Relaxed structures from a DFT study of the Σ21 (4-21)[11-2] symmetric tilt grain boundary in fluorite CoSi2

They can include metastable forms and reference structures, such as a clean host or a free molecule. Learned potentials proposed many of the starting structures, and made any amorphous part.

One form of the boundary (42 Co and 84 Si atoms), relaxed in r2SCAN:
126
Lattice="6.5102 0 0 0 9.9445 0 0 0 24.8217" pbc="T T T"
Co 4.895 4.605 0.194
Si 3.829 0.357 0.328
Si 0.568 5.282 0.501
Co 6.005 1.03 0.584
Si 1.638 1.806 0.946
Si 4.831 6.688 1.158
Co 0.506 7.358 1.515
Si 6.023 3.139 1.553
Si 2.688 8.072 1.663
Co 1.659 3.89 2.012
Si 0.531 9.595 2.135
Si 3.832 4.542 2.207
Co 2.726 0.356 2.293
Si 4.902 1.038 2.574
Si 1.583 5.958 2.989
Co 3.731 6.713 3.317
Si 2.77 2.41 3.351
Si 5.952 7.428 3.499
Co 5.033 3.022 3.621
Si 3.898 8.978 3.66
Si 0.654 3.84 4.1
Co 5.97 9.706 4.176
Si 1.733 0.321 4.289
Si 4.969 5.171 4.354
Co 1.761 2.365 5.507
Si 3.888 3.13 5.515
Co 0.428 5.857 5.491
Si 2.698 6.372 5.498
Si 0.647 8.217 5.5
Co 2.863 8.569 5.509
Si 6.024 1.719 5.745
Si 4.939 5.234 6.642
Si 1.74 0.339 6.716
Si 0.627 3.844 6.917
Co 6.032 9.617 6.878
Si 3.931 9.013 7.345
Co 4.974 3.15 7.441
Si 5.948 7.396 7.509
Si 2.754 2.462 7.677
Co 3.689 6.765 7.665
Si 1.568 5.989 8.013
Si 4.956 1.089 8.359
Co 2.757 0.404 8.695
Si 3.799 4.619 8.822
Si 0.564 9.633 8.896
Co 1.63 3.942 9.007
Si 2.686 8.119 9.336
Si 6.008 3.186 9.467
Co 0.505 7.383 9.503
Si 4.821 6.732 9.842
Si 1.648 1.85 10.047
Co 6.015 1.077 10.405
Si 0.556 5.321 10.536
Si 3.846 0.407 10.661
Co 4.884 4.655 10.836
Si 5.926 8.801 11.011
Si 2.699 3.954 11.11
Co 3.769 8.116 11.334
Si 1.587 7.434 11.606
Si 4.923 2.551 11.811
Co 2.74 1.872 12.077
Si 3.796 6.04 12.315
Si 0.582 1.188 12.399
Co 1.615 5.34 12.605
Si 2.681 9.588 12.739
Si 5.943 4.663 12.911
Co 0.505 8.915 12.995
Si 4.872 8.138 13.357
Si 1.679 3.256 13.569
Co 6.004 2.586 13.926
Si 0.488 6.805 13.964
Si 3.823 1.872 14.074
Co 4.851 6.055 14.423
Si 5.979 0.349 14.546
Si 2.679 5.402 14.618
Co 3.785 9.589 14.704
Si 1.608 8.906 14.985
Si 4.928 3.986 15.4
Co 2.779 3.232 15.728
Si 3.74 7.535 15.762
Si 0.558 2.516 15.909
Co 1.477 6.923 16.032
Si 2.612 0.966 16.071
Si 5.856 6.104 16.511
Co 0.54 0.239 16.587
Si 4.777 9.624 16.7
Si 1.542 4.773 16.765
Co 3.647 1.376 17.92
Si 5.863 1.728 17.911
Si 3.813 3.572 17.909
Co 6.082 4.088 17.902
Si 2.622 6.814 17.926
Co 4.75 7.579 17.918
Si 0.486 8.225 18.156
Si 1.571 4.711 19.053
Si 4.77 9.606 19.126
Co 0.478 0.328 19.289
Si 5.884 6.1 19.328
Si 2.58 0.931 19.755
Si 0.562 2.549 19.92
Co 1.536 6.795 19.852
Co 2.821 3.179 20.075
Si 3.756 7.482 20.088
Si 4.943 3.955 20.424
Si 1.554 8.856 20.77
Co 3.753 9.54 21.106
Si 2.711 5.326 21.233
Si 5.946 0.312 21.307
Co 4.88 6.003 21.418
Si 3.824 1.826 21.747
Co 6.005 2.562 21.914
Si 0.502 6.758 21.878
Si 1.689 3.213 22.253
Si 4.862 8.094 22.458
Co 0.495 8.867 22.816
Si 5.955 4.624 22.947
Si 2.664 9.537 23.072
Co 1.627 5.289 23.247
Si 0.584 1.144 23.422
Si 3.811 5.99 23.521
Co 2.741 1.829 23.745
Si 4.923 2.51 24.016
Si 1.587 7.393 24.222
Co 3.771 8.072 24.487
Si 2.714 3.904 24.726
Si 5.929 8.756 24.81

One form of the boundary (42 Co and 84 Si atoms), relaxed in r2SCAN:
126
Lattice="6.5102 0 0 0 9.9445 0 0 0 24.6448" pbc="T T T"
Si 1.605 7.428 0.024
Co 3.785 8.124 0.298
Si 2.709 3.917 0.551
Si 5.95 8.813 0.614
Co 4.884 4.636 0.828
Si 3.812 0.372 1.051
Si 0.555 5.312 1.128
Co 5.997 1.064 1.293
Si 1.646 1.808 1.643
Si 4.845 6.732 1.78
Co 0.538 7.391 2.118
Si 6.017 3.178 2.197
Si 2.714 8.119 2.318
Co 1.647 3.934 2.635
Si 3.813 4.61 2.828
Si 0.528 9.607 2.78
Co 2.732 0.359 3.08
Si 4.925 1.054 3.32
Si 1.611 6.004 3.623
Co 3.755 6.741 3.946
Si 2.776 2.493 3.974
Si 5.977 7.458 4.061
Co 4.999 3.119 4.22
Si 3.806 8.979 4.495
Si 0.627 3.905 4.704
Co 5.979 9.634 4.831
Si 1.599 0.488 4.935
Si 4.981 5.225 4.971
Si 5.954 1.798 6.117
Co 1.731 2.474 6.117
Si 3.864 3.245 6.117
Co 0.395 5.966 6.117
Si 2.646 6.788 6.117
Co 4.769 7.74 6.117
Si 0.757 8.31 6.117
Si 1.599 0.488 7.299
Si 4.981 5.225 7.263
Co 5.979 9.634 7.402
Si 0.627 3.905 7.53
Si 3.806 8.979 7.739
Co 4.999 3.119 8.014
Si 5.977 7.458 8.173
Si 2.776 2.493 8.26
Co 3.755 6.741 8.288
Si 1.611 6.004 8.611
Si 4.925 1.054 8.914
Co 2.732 0.359 9.154
Si 3.813 4.61 9.406
Si 0.528 9.607 9.454
Co 1.647 3.934 9.599
Si 2.714 8.119 9.916
Si 6.017 3.178 10.037
Co 0.538 7.391 10.116
Si 4.845 6.732 10.454
Si 1.646 1.808 10.591
Co 5.997 1.064 10.941
Si 0.555 5.312 11.106
Si 3.812 0.372 11.183
Co 4.884 4.636 11.406
Si 5.95 8.813 11.62
Si 2.709 3.917 11.683
Co 3.785 8.124 11.936
Si 1.605 7.428 12.21
Si 4.905 2.516 12.347
Co 2.726 1.821 12.621
Si 0.56 1.132 12.936
Si 3.801 6.027 12.873
Co 1.627 5.309 13.15
Si 2.698 9.572 13.373
Si 5.955 4.632 13.45
Co 0.514 8.88 13.616
Si 4.864 8.137 13.966
Si 1.665 3.213 14.102
Co 5.972 2.554 14.441
Si 0.493 6.766 14.519
Si 3.796 1.825 14.641
Co 4.863 6.01 14.958
Si 5.983 0.337 15.102
Si 2.697 5.335 15.15
Co 3.778 9.586 15.403
Si 1.585 8.89 15.643
Si 4.9 3.94 15.945
Co 2.755 3.203 16.269
Si 3.735 7.451 16.296
Si 0.533 2.486 16.383
Co 1.511 6.826 16.542
Si 2.704 0.965 16.818
Si 5.884 6.039 17.026
Co 0.531 0.311 17.154
Si 1.529 4.719 17.293
Si 4.911 9.457 17.257
Si 5.753 1.634 18.439
Co 1.742 2.205 18.439
Si 3.864 3.157 18.439
Co 6.115 3.979 18.439
Si 2.647 6.7 18.439
Co 4.779 7.471 18.439
Si 0.556 8.146 18.439
Si 1.529 4.719 19.585
Si 4.911 9.457 19.622
Co 0.531 0.311 19.725
Si 5.884 6.039 19.853
Si 2.704 0.965 20.061
Co 1.511 6.826 20.336
Si 0.533 2.486 20.495
Co 2.755 3.203 20.61
Si 3.735 7.451 20.583
Si 4.9 3.94 20.934
Si 1.585 8.89 21.236
Co 3.778 9.586 21.476
Si 2.697 5.335 21.729
Si 5.983 0.337 21.776
Co 4.863 6.01 21.921
Si 3.796 1.825 22.238
Co 5.972 2.554 22.438
Si 0.493 6.766 22.36
Si 1.665 3.213 22.776
Si 4.864 8.137 22.913
Co 0.514 8.88 23.263
Si 5.955 4.632 23.429
Si 2.698 9.572 23.505
Co 1.627 5.309 23.729
Si 0.56 1.132 23.943
Si 3.801 6.027 24.005
Co 2.726 1.821 24.258
Si 4.905 2.516 24.532

One form of the boundary (84 Co and 168 Si atoms), relaxed in r2SCAN:
252
Lattice="6.5102 9.9445 0 -6.5102 9.9445 0 0 0 24.7548" pbc="T T T"
Si -2.641 6.09 0.018
Si 3.858 6.085 0.017
Si 0.579 1.009 0.113
Si 0.578 10.963 0.101
Co -0.494 16.735 0.325
Co -0.484 6.759 0.386
Si -4.815 7.46 0.603
Si 1.695 7.477 0.617
Si -1.627 12.359 0.784
Si 4.881 12.36 0.811
Co 0.555 13.06 1.028
Co 0.552 3.094 1.087
Si -0.512 8.856 1.32
Si -0.517 18.812 1.307
Si -3.791 13.745 1.362
Si 2.717 13.735 1.375
Co -4.847 9.558 1.599
Co 1.662 9.589 1.593
Si 0.616 15.27 1.703
Si 0.589 5.292 1.821
Si -2.672 10.246 1.89
Si 3.845 10.266 1.899
Co -3.706 5.999 2.003
Co 2.772 6.011 2.007
Si -1.603 16.738 2.343
Si -1.554 6.73 2.417
Si 1.613 11.683 2.544
Si -4.901 11.644 2.556
Co -2.717 12.322 2.886
Co 3.801 12.342 2.918
Si -3.72 8.103 2.963
Si 2.784 8.132 2.963
Si -0.54 13.057 3.028
Si -0.511 3.099 3.11
Co -1.589 8.87 3.4
Co 4.931 8.878 3.407
Si -2.677 4.616 3.532
Si -2.7 14.544 3.529
Si -5.911 9.497 3.609
Si 0.586 9.566 3.597
Co -0.512 15.277 3.663
Co -0.453 5.282 3.876
Si 1.647 15.949 3.94
Si 1.747 6.027 4.003
Si -1.648 10.93 4.381
Si 4.871 10.947 4.413
Co 0.529 1.689 4.711
Si -0.481 7.457 4.726
Co 0.482 11.722 4.705
Si -0.485 17.326 4.731
Si -3.774 12.383 4.867
Si 2.716 12.438 4.893
Co -4.713 7.942 5.042
Co 1.746 8.099 5
Si 0.646 13.965 5.048
Si 0.6 3.807 5.339
Si -2.586 8.798 5.494
Si 3.912 8.866 5.481
Co 2.701 14.718 5.544
Co 2.769 4.658 5.585
Si -1.626 5.406 5.713
Si -4.766 10.107 5.748
Si -1.496 15.226 5.662
Si 1.733 10.217 5.76
Co 0.726 5.93 6.067
Si -0.512 1.897 6.883
Co -1.431 7.345 6.907
Si 0.66 8.168 6.944
Co -2.788 10.786 6.872
Co 3.722 11.006 6.851
Si -0.539 11.355 6.893
Si -2.595 13.134 6.898
Si 3.919 13.323 6.894
Co -0.396 13.552 6.903
Co -1.556 17.291 6.869
Si 0.587 18.082 6.896
Si -3.769 6.754 7.097
Si 2.694 6.742 7.233
Si -4.829 10.221 8.021
Si 1.723 10.302 8.049
Si -1.679 5.434 8.123
Si -1.575 15.263 8.077
Co 2.677 4.651 8.161
Si -2.645 8.824 8.308
Si 3.904 8.901 8.273
Co 2.699 14.638 8.258
Si 0.539 3.994 8.462
Co -4.82 8.124 8.813
Si 0.619 14.011 8.75
Co 1.751 8.233 8.862
Si -3.852 12.414 8.91
Si 2.672 12.436 8.905
Co 0.445 1.796 9.05
Si -0.476 7.491 9.093
Co 0.404 11.777 9.071
Si -0.543 17.39 9.051
Si -1.71 10.975 9.402
Si 4.825 11.001 9.391
Si 1.666 6.081 9.68
Si 1.625 16.03 9.754
Co -0.527 5.341 9.95
Co -0.577 15.336 10.075
Si -5.984 9.601 10.195
Si 0.509 9.652 10.208
Si -2.771 14.606 10.23
Si -2.742 4.667 10.282
Co -1.648 8.921 10.393
Co 4.867 8.937 10.385
Si -0.574 3.158 10.684
Si -3.786 8.179 10.843
Si -0.6 13.124 10.753
Si 2.739 8.179 10.877
Co -2.773 12.379 10.886
Co 3.742 12.381 10.886
Si -4.962 11.716 11.218
Si 1.54 11.744 11.249
Si -1.629 6.8 11.378
Si -1.65 16.784 11.435
Co 2.706 6.065 11.742
Co -3.794 6.068 11.764
Si -2.726 10.304 11.907
Si 3.786 10.318 11.912
Si 0.538 5.367 11.963
Si 0.539 15.338 12.046
Co -4.909 9.637 12.21
Co 1.598 9.654 12.217
Si -3.858 13.804 12.394
Si 2.641 13.799 12.396
Si -0.578 8.926 12.479
Si -0.579 18.88 12.49
Co 0.494 3.153 12.702
Co 0.484 13.13 12.763
Si -1.695 12.412 12.994
Si 4.815 12.429 12.98
Si -4.881 7.529 13.189
Si 1.627 7.53 13.161
Co -0.555 6.829 13.406
Co -0.552 16.795 13.465
Si 0.517 1.076 13.684
Si 3.791 6.144 13.739
Si 0.512 11.032 13.697
Si -2.717 6.154 13.752
Co -1.662 10.3 13.97
Co 4.847 10.331 13.976
Si -0.616 4.619 14.08
Si -0.589 14.597 14.198
Si -3.845 9.623 14.276
Si 2.672 9.643 14.267
Co -2.772 13.878 14.384
Co 3.706 13.89 14.38
Si 1.603 3.151 14.72
Si 1.554 13.159 14.794
Si -1.613 8.206 14.922
Si 4.901 8.245 14.934
Co -3.801 7.547 15.295
Co 2.717 7.567 15.263
Si -2.784 11.757 15.341
Si 3.72 11.786 15.34
Si 0.54 6.831 15.406
Si 0.511 16.79 15.487
Co -4.931 11.011 15.784
Co 1.589 11.019 15.777
Si 2.7 5.345 15.906
Si 2.677 15.273 15.91
Co 0.512 4.612 16.04
Si -0.586 10.323 15.975
Si 5.911 10.392 15.986
Si -1.647 3.939 16.317
Co 0.453 14.607 16.253
Si -1.747 13.862 16.38
Si -4.871 8.942 16.79
Si 1.648 8.959 16.758
Si 0.485 2.563 17.109
Co -0.482 8.167 17.082
Si 0.481 12.432 17.103
Co -0.529 18.2 17.088
Si 3.774 7.506 17.245
Si -2.716 7.451 17.271
Si -0.646 5.924 17.426
Co -1.746 11.79 17.377
Co 4.713 11.947 17.42
Si -0.6 16.082 17.717
Co -2.701 5.17 17.922
Si -3.912 11.023 17.858
Si 2.586 11.09 17.872
Si 1.496 4.663 18.04
Co -2.769 15.231 17.963
Si -1.733 9.672 18.138
Si 4.766 9.782 18.126
Si 1.626 14.483 18.091
Co -0.726 13.959 18.444
Co 1.556 2.598 19.247
Co -3.722 8.883 19.228
Co 2.788 9.103 19.249
Si -0.587 1.807 19.273
Co 0.396 6.337 19.28
Si -3.919 6.566 19.271
Si 2.595 6.755 19.275
Si 0.539 8.534 19.27
Si -0.66 11.721 19.322
Co 1.431 12.544 19.285
Si 0.512 17.992 19.261
Si 3.769 13.135 19.475
Si -2.694 13.147 19.61
Si -1.723 9.587 20.427
Si 4.829 9.668 20.399
Si 1.575 4.626 20.454
Si 1.679 14.455 20.5
Co -2.677 15.238 20.539
Co -2.699 5.251 20.636
Si -3.904 10.988 20.65
Si 2.645 11.065 20.686
Si -0.539 15.895 20.839
Si -0.619 5.878 21.128
Co -1.751 11.656 21.239
Co 4.82 11.765 21.19
Si -2.672 7.453 21.282
Si 3.852 7.475 21.287
Si 0.543 2.499 21.428
Co -0.404 8.112 21.449
Co -0.445 18.093 21.427
Si 0.476 12.398 21.47
Si -4.825 8.888 21.768
Si 1.71 8.914 21.78
Si -1.625 3.859 22.132
Si -1.666 13.808 22.058
Co 0.527 14.548 22.327
Co 0.577 4.552 22.452
Si 2.771 5.283 22.608
Si -0.509 10.237 22.585
Si 5.984 10.288 22.572
Si 2.742 15.222 22.659
Co -4.867 10.952 22.762
Co 1.648 10.968 22.771
Si 0.6 6.765 23.13
Si 0.574 16.731 23.062
Si 3.786 11.71 23.221
Co -3.742 7.508 23.264
Co 2.773 7.51 23.263
Si -2.739 11.71 23.254
Si -1.54 8.145 23.627
Si 4.962 8.173 23.595
Si 1.65 3.105 23.812
Si 1.629 13.089 23.756
Co -2.706 13.824 24.119
Co 3.794 13.821 24.141
Si -3.786 9.571 24.289
Si 2.726 9.585 24.284
Si -0.538 14.522 24.34
Si -0.539 4.551 24.424
Co -1.598 10.235 24.594
Co 4.909 10.252 24.587

One form of the boundary (42 Co and 84 Si atoms), relaxed in r2SCAN:
126
Lattice="6.5102 0 0 0 9.9445 0 0 0 24.7855" pbc="T T T"
Si 2.673 3.933 0.083
Si 5.908 8.888 0.14
Co 4.858 4.662 0.367
Si 3.771 0.401 0.631
Si 0.517 5.334 0.661
Co 5.937 1.115 0.91
Si 1.607 1.806 1.211
Si 4.811 6.771 1.305
Co 0.484 7.454 1.638
Si 5.964 3.216 1.781
Si 2.693 8.158 1.874
Co 1.616 3.937 2.164
Si 3.793 4.659 2.336
Si 0.476 9.644 2.348
Co 2.697 0.349 2.67
Si 4.871 1.119 2.953
Si 1.589 6.077 2.954
Si 2.716 2.451 3.512
Co 3.724 6.756 3.506
Si 5.901 7.519 3.593
Co 4.851 3.273 3.816
Si 0.507 3.806 4.187
Si 3.779 8.927 4.151
Co 2.601 4.671 4.446
Co 5.916 9.643 4.403
Si 1.561 0.457 4.529
Si 5.095 5.384 4.622
Si 5.92 1.785 5.529
Co 1.68 2.476 5.678
Si 0.652 8.28 5.694
Si 3.818 3.24 5.775
Si 2.878 6.685 5.786
Co 0.673 6.021 6.064
Si 1.618 0.459 6.891
Si 5.107 5.272 6.901
Co 5.945 9.693 7
Si 0.66 3.868 7.238
Si 3.851 8.911 7.289
Co 5.004 3.108 7.595
Si 6.03 7.479 7.778
Si 2.778 2.457 7.885
Co 3.83 6.748 7.945
Si 1.669 6.009 8.278
Si 4.915 1.05 8.56
Co 2.743 0.329 8.75
Si 3.857 4.604 9.011
Si 0.532 9.594 9.048
Co 1.71 3.906 9.258
Si 2.767 8.113 9.538
Si 6.058 3.161 9.63
Co 0.581 7.415 9.763
Si 4.907 6.731 10.084
Si 1.68 1.774 10.213
Co 6.025 1.051 10.546
Si 0.6 5.313 10.699
Si 3.841 0.336 10.789
Co 4.937 4.62 11.014
Si 2.766 3.89 11.315
Si 6.009 8.822 11.284
Co 3.835 8.115 11.576
Si 1.655 7.411 11.838
Si 4.941 2.491 11.951
Co 2.767 1.78 12.238
Si 0.602 1.056 12.533
Si 3.837 6.012 12.476
Co 1.652 5.283 12.76
Si 2.74 9.544 13.024
Si 5.993 4.61 13.054
Co 0.573 8.829 13.303
Si 4.903 8.138 13.604
Si 1.699 3.173 13.698
Co 6.026 2.49 14.031
Si 0.546 6.729 14.173
Si 3.817 1.787 14.266
Co 4.894 6.007 14.557
Si 6.034 0.301 14.741
Si 2.717 5.286 14.729
Co 3.813 9.596 15.063
Si 4.921 3.867 15.346
Si 1.639 8.826 15.346
Co 2.786 3.188 15.899
Si 3.795 7.494 15.904
Si 0.609 2.426 15.986
Co 1.66 6.671 16.208
Si 2.731 1.018 16.543
Si 6.003 6.138 16.58
Co 0.595 0.301 16.796
Co 3.91 5.273 16.838
Si 4.95 9.488 16.922
Si 1.415 4.561 17.015
Si 0.591 8.16 17.922
Si 5.858 1.665 18.087
Co 4.83 7.469 18.071
Si 3.632 3.26 18.179
Si 2.692 6.704 18.168
Co 5.837 3.924 18.457
Si 1.404 4.673 19.294
Si 4.893 9.485 19.284
Co 0.566 0.251 19.393
Si 5.85 6.076 19.631
Si 2.659 1.033 19.681
Co 1.506 6.837 19.988
Si 0.48 2.465 20.17
Co 2.68 3.197 20.337
Si 3.733 7.488 20.278
Si 4.841 3.935 20.671
Si 1.595 8.895 20.953
Co 3.767 9.615 21.143
Si 5.978 0.35 21.441
Si 2.653 5.341 21.404
Co 4.801 6.039 21.651
Si 3.743 1.832 21.931
Si 0.453 6.783 22.023
Co 5.929 2.529 22.156
Si 1.603 3.214 22.477
Si 4.83 8.171 22.605
Co 0.486 8.893 22.938
Si 5.91 4.631 23.092
Si 2.669 9.608 23.182
Co 1.574 5.324 23.407
Si 0.502 1.123 23.676
Si 3.745 6.054 23.708
Co 2.675 1.83 23.968
Si 4.855 2.533 24.231
Si 1.569 7.454 24.344
Co 3.743 8.164 24.631

The cleaved cell (42 Co and 84 Si atoms), relaxed in r2SCAN:
126
Lattice="6.5102 0 0 0 9.9445 0 0 0 37.8217" pbc="T T F"
Co 2.738 8.905 6.88
Si 3.87 3.147 7.198
Si 0.666 8.188 7.232
Co 1.675 2.527 7.408
Si 5.956 1.851 7.714
Si 2.703 6.812 7.701
Co 0.591 6.012 7.887
Si 4.931 5.291 8.141
Si 1.667 0.428 8.226
Co 5.969 9.628 8.448
Si 0.548 3.892 8.815
Si 3.829 8.914 8.817
Co 4.873 3.229 9.246
Si 5.999 7.439 9.321
Si 2.712 2.512 9.412
Co 3.846 6.73 9.63
Si 1.648 6.028 9.914
Si 4.899 1.081 9.983
Co 2.717 0.375 10.269
Si 0.541 9.61 10.493
Si 3.815 4.654 10.616
Co 1.646 3.943 10.86
Si 2.732 8.165 11.066
Si 6.007 3.224 11.196
Co 0.561 7.454 11.337
Si 1.643 1.801 11.725
Si 4.912 6.733 11.674
Co 5.991 1.079 12.016
Si 3.808 0.374 12.293
Si 0.559 5.349 12.317
Co 4.913 4.643 12.644
Si 5.948 8.865 12.774
Si 2.729 3.942 12.897
Co 3.797 8.134 13.091
Si 1.625 7.442 13.391
Si 4.925 2.51 13.515
Co 2.734 1.824 13.765
Si 0.551 1.134 14.059
Si 3.803 6.044 14.069
Co 1.629 5.332 14.373
Si 2.685 9.581 14.476
Si 5.967 4.636 14.681
Co 0.515 8.897 14.769
Si 4.894 8.122 15.109
Si 1.681 3.217 15.27
Co 6.001 2.542 15.637
Si 0.497 6.79 15.729
Si 3.817 1.833 15.781
Co 4.861 6.032 16.167
Si 5.99 0.328 16.289
Si 2.694 5.372 16.369
Co 3.791 9.565 16.444
Si 1.618 8.884 16.742
Si 4.931 3.955 17.121
Co 2.778 3.202 17.44
Si 3.758 7.512 17.509
Si 0.559 2.485 17.626
Si 2.622 0.946 17.807
Co 1.502 6.896 17.784
Si 5.871 6.087 18.242
Co 0.55 0.226 18.335
Si 4.787 9.604 18.439
Si 1.549 4.739 18.5
Si 5.87 1.716 19.649
Si 3.809 3.552 19.645
Co 6.082 4.069 19.632
Co 3.654 1.353 19.658
Si 2.645 6.78 19.669
Co 4.768 7.558 19.66
Si 0.507 8.198 19.889
Si 1.577 4.676 20.789
Si 4.781 9.584 20.864
Co 0.484 0.309 21.021
Si 5.896 6.074 21.071
Si 2.588 0.906 21.493
Co 1.554 6.763 21.585
Si 0.567 2.516 21.674
Co 2.825 3.15 21.825
Si 3.772 7.457 21.824
Si 4.946 3.923 22.177
Si 1.566 8.831 22.488
Co 3.761 9.515 22.845
Si 5.957 0.293 23.046
Si 2.724 5.293 22.964
Co 4.888 5.974 23.153
Si 3.826 1.791 23.5
Si 0.511 6.731 23.603
Co 6.008 2.525 23.668
Si 1.686 3.177 24.005
Si 4.886 8.074 24.183
Co 0.515 8.845 24.518
Si 5.966 4.6 24.682
Si 2.671 9.529 24.815
Co 1.643 5.267 24.975
Si 0.552 1.097 25.229
Si 3.826 5.982 25.258
Co 2.736 1.793 25.503
Si 4.916 2.487 25.766
Si 1.631 7.391 25.912
Co 3.809 8.08 26.213
Si 2.744 3.882 26.432
Si 5.948 8.822 26.515
Co 4.917 4.592 26.74
Si 3.81 0.337 26.965
Si 0.584 5.293 27.045
Co 5.963 1.064 27.246
Si 1.633 1.783 27.525
Si 4.886 6.696 27.689
Co 0.552 7.406 27.956
Si 5.979 3.15 28.176
Si 2.727 8.127 28.223
Co 1.676 3.869 28.479
Si 0.517 9.591 28.727
Si 3.836 4.545 28.763
Co 2.676 0.362 28.913
Si 4.868 1.007 29.297
Si 1.634 6.011 29.441
Co 3.808 6.716 29.741
Si 5.979 7.482 29.945
Si 2.749 2.422 30.014
Co 4.941 3.117 30.238
Si 0.526 3.855 30.366
Si 3.756 8.919 30.451
Co 5.979 9.592 30.726
Si 1.663 0.252 30.941
Si 4.861 5.209 30.927

The cleaved cell (42 Co and 84 Si atoms, net moment 0.5 μB), relaxed in r2SCAN with forces of up to 0.15 eV/Å left:
126
Lattice="6.5102 0 0 0 9.9445 0 0 0 37.8217" pbc="T T F"
Si 1.662 0.31 6.793
Si 5.029 5.222 6.888
Co 5.99 9.59 7.013
Si 3.758 8.898 7.286
Co 4.997 3.103 7.557
Si 2.809 2.401 7.805
Si 5.998 7.479 7.77
Co 3.82 6.706 8.006
Si 4.863 0.983 8.435
Si 1.658 6.02 8.352
Co 2.697 0.312 8.832
Si 3.81 4.528 8.926
Si 0.528 9.585 9.009
Co 1.6 3.862 9.104
Si 2.702 8.098 9.519
Si 5.967 3.157 9.566
Co 0.525 7.4 9.792
Si 4.865 6.689 10.054
Si 1.611 1.773 10.164
Co 5.956 1.051 10.501
Si 0.525 5.265 10.653
Si 3.805 0.334 10.778
Co 4.844 4.578 10.982
Si 2.667 3.882 11.189
Si 5.922 8.809 11.217
Co 3.787 8.079 11.531
Si 1.613 7.38 11.824
Si 4.894 2.485 11.948
Co 2.706 1.813 12.19
Si 0.536 1.103 12.503
Si 3.793 5.974 12.471
Co 1.61 5.247 12.718
Si 2.654 9.549 12.914
Si 5.931 4.594 13.025
Co 0.5 8.846 13.203
Si 4.873 8.067 13.547
Si 1.667 3.172 13.714
Co 5.988 2.519 14.05
Si 0.497 6.718 14.113
Si 3.796 1.785 14.203
Co 4.87 5.971 14.57
Si 5.94 0.291 14.682
Si 2.696 5.288 14.74
Co 3.744 9.511 14.88
Si 1.55 8.824 15.234
Si 4.925 3.916 15.53
Co 2.809 3.145 15.894
Si 3.754 7.449 15.9
Si 0.549 2.509 16.044
Co 1.535 6.753 16.131
Si 2.574 0.903 16.23
Co 0.471 0.3 16.703
Si 5.878 6.059 16.656
Si 1.558 4.667 16.931
Si 4.766 9.576 16.858
Si 0.493 8.189 17.833
Si 2.631 6.77 18.049
Co 3.647 1.349 18.061
Si 5.861 1.712 18.075
Si 3.797 3.548 18.074
Co 6.073 4.063 18.115
Co 4.756 7.549 18.063
Si 1.548 4.733 19.222
Si 4.779 9.598 19.28
Co 0.54 0.224 19.386
Si 5.864 6.084 19.487
Si 2.614 0.941 19.912
Co 1.496 6.887 19.938
Si 0.551 2.482 20.099
Si 3.749 7.503 20.213
Co 2.774 3.196 20.281
Si 4.93 3.95 20.591
Si 1.608 8.878 20.975
Co 3.784 9.558 21.274
Si 5.981 0.328 21.43
Si 2.683 5.364 21.359
Co 4.852 6.021 21.563
Si 3.81 1.827 21.939
Si 0.489 6.78 21.991
Co 5.993 2.542 22.089
Si 1.672 3.211 22.45
Si 4.885 8.114 22.609
Co 0.504 8.891 22.945
Si 5.954 4.632 23.06
Si 2.674 9.578 23.238
Co 1.617 5.322 23.355
Si 0.535 1.127 23.669
Si 3.795 6.03 23.664
Co 2.724 1.817 23.952
Si 4.908 2.508 24.206
Si 1.615 7.436 24.319
Co 3.786 8.132 24.616
Si 2.717 3.933 24.837
Si 5.937 8.877 24.937
Co 4.899 4.625 25.111
Si 3.802 0.37 25.419
Si 0.557 5.339 25.42
Co 5.974 1.097 25.71
Si 1.634 1.805 25.986
Si 4.902 6.732 26.036
Co 0.548 7.459 26.363
Si 5.995 3.221 26.556
Si 2.714 8.172 26.636
Co 1.651 3.934 26.885
Si 3.816 4.634 27.152
Si 0.526 9.615 27.208
Co 2.707 0.376 27.436
Si 4.886 1.1 27.743
Si 1.631 6.048 27.801
Co 3.816 6.736 28.056
Si 2.739 2.495 28.309
Si 5.963 7.456 28.36
Co 4.921 3.245 28.584
Si 0.578 3.88 28.903
Si 3.827 8.91 28.877
Co 5.946 9.626 29.246
Si 1.653 0.365 29.472
Si 4.898 5.355 29.586
Co 0.552 6.034 29.853
Si 6.035 1.814 30.023
Si 2.741 6.739 30.061
Co 1.713 2.472 30.364
Si 3.82 3.154 30.529
Si 0.654 8.202 30.463
Co 2.757 8.862 30.818
Si 1.687 4.575 31.028
